Relaxed crystal structures

CaNi2O5 (P-1), relaxed in r2SCAN+U:
{"group": "P-1", "cell": {"a": 4.801, "b": 7.474, "c": 6.31, "alpha": 56.72, "beta": 106.62, "gamma": 108.64}, "sites": [["Ni", "2i", 0.2024, 0.3978, 0.0078], ["Ni", "2i", 0.599, 0.1973, 0.001], ["Ca", "2i", 0.0579, 0.8013, 0.4457], ["O", "2i", 0.4169, 0.9144, 0.201], ["O", "2i", 0.9656, 0.1411, 0.2059], ["O", "2i", 0.7392, 0.6952, 0.184], ["O", "2i", 0.5658, 0.3192, 0.1879], ["O", "2i", 0.1561, 0.5235, 0.186]]}

SrNi2O5 (P-1), relaxed in r2SCAN+U:
{"group": "P-1", "cell": {"a": 4.823, "b": 7.556, "c": 6.671, "alpha": 57.21, "beta": 106.4, "gamma": 108.6}, "sites": [["Ni", "2i", 0.2023, 0.3997, 0.0066], ["Ni", "2i", 0.5988, 0.1976, 0.0019], ["Sr", "2i", 0.0572, 0.7939, 0.4486], ["O", "2i", 0.4218, 0.9157, 0.1899], ["O", "2i", 0.9655, 0.1475, 0.192], ["O", "2i", 0.7372, 0.6944, 0.1725], ["O", "2i", 0.5618, 0.3214, 0.1766], ["O", "2i", 0.1585, 0.5276, 0.1736]]}

CdNi2O5 (P-1), relaxed in r2SCAN+U:
{"group": "P-1", "cell": {"a": 4.817, "b": 7.449, "c": 6.07, "alpha": 57.55, "beta": 106.56, "gamma": 108.82}, "sites": [["Ni", "2i", 0.2024, 0.3982, 0.0076], ["Ni", "2i", 0.5986, 0.1981, -0.0006], ["Cd", "2i", 0.0615, 0.8119, 0.4398], ["O", "2i", 0.4191, 0.9171, 0.2078], ["O", "2i", 0.9636, 0.1434, 0.2108], ["O", "2i", 0.7362, 0.6964, 0.1912], ["O", "2i", 0.5688, 0.3222, 0.1921], ["O", "2i", 0.1535, 0.5237, 0.1925]]}

MgNi2O5 (P-1), relaxed in r2SCAN+U:
{"group": "P-1", "cell": {"a": 4.783, "b": 7.324, "c": 5.539, "alpha": 61.71, "beta": 111.74, "gamma": 108.37}, "sites": [["Ni", "2i", 0.201, 0.3959, 0.0108], ["Ni", "2i", 0.5979, 0.1979, 0.996], ["Mg", "2i", 0.1099, 0.8601, 0.4197], ["O", "2i", 0.4367, 0.9377, 0.2249], ["O", "2i", -0.0064, 0.151, 0.2317], ["O", "2i", 0.7698, 0.7177, 0.2061], ["O", "2i", 0.6026, 0.3377, 0.2081], ["O", "2i", 0.1823, 0.5431, 0.2034]]}

MgNi2O5 (P-1), relaxed in r2SCAN+U:
{"group": "P-1", "cell": {"a": 4.834, "b": 7.238, "c": 4.932, "alpha": 72.9, "beta": 95.74, "gamma": 107.57}, "sites": [["Ni", "2i", 0.2016, 0.3984, -0.0031], ["Ni", "2i", 0.6154, 0.1996, -0.0022], ["Mg", "2i", 0.7167, 0.8851, 0.4919], ["O", "2i", 0.3887, 0.9654, 0.2351], ["O", "2i", 0.9531, 0.1696, 0.2249], ["O", "2i", 0.6926, 0.738, 0.2111], ["O", "2i", 0.5384, 0.3551, 0.2053], ["O", "2i", 0.1277, 0.5601, 0.2023]]}

Ca2Ni5O12 (P-1), relaxed in r2SCAN+U:
{"group": "P-1", "cell": {"a": 4.806, "b": 8.418, "c": 6.326, "alpha": 61.5, "beta": 105.67, "gamma": 89.91}, "sites": [["Ni", "2i", 0.004, 0.3303, 0.0089], ["Ni", "2i", 0.5042, 0.1623, 0.0082], ["Ni", "1e", 0.5, 0.5, 0], ["Ca", "2i", 0.1502, 0.828, 0.4435], ["O", "2i", 0.4556, 0.9255, 0.1993], ["O", "2i", 0.895, 0.1161, 0.2103], ["O", "2i", 0.8803, 0.754, 0.1725], ["O", "2i", 0.4056, 0.2689, 0.1925], ["O", "2i", 0.3906, 0.6042, 0.1742], ["O", "2i", 0.8937, 0.4375, 0.1833]]}

Ca2Ni5O12 (P-1), relaxed in PBEsol:
{"group": "P-1", "cell": {"a": 4.82, "b": 8.441, "c": 6.275, "alpha": 61.32, "beta": 105.66, "gamma": 89.93}, "sites": [["Ni", "2i", 0.0042, 0.3305, 0.0093], ["Ni", "2i", 0.5044, 0.1626, 0.009], ["Ni", "1e", 0.5, 0.5, 0], ["Ca", "2i", 0.1482, 0.8302, 0.4407], ["O", "2i", 0.4544, 0.9258, 0.1994], ["O", "2i", 0.8932, 0.1159, 0.2123], ["O", "2i", 0.8785, 0.7531, 0.1737], ["O", "2i", 0.4059, 0.2688, 0.1931], ["O", "2i", 0.3904, 0.6053, 0.1732], ["O", "2i", 0.8938, 0.4374, 0.1838]]}
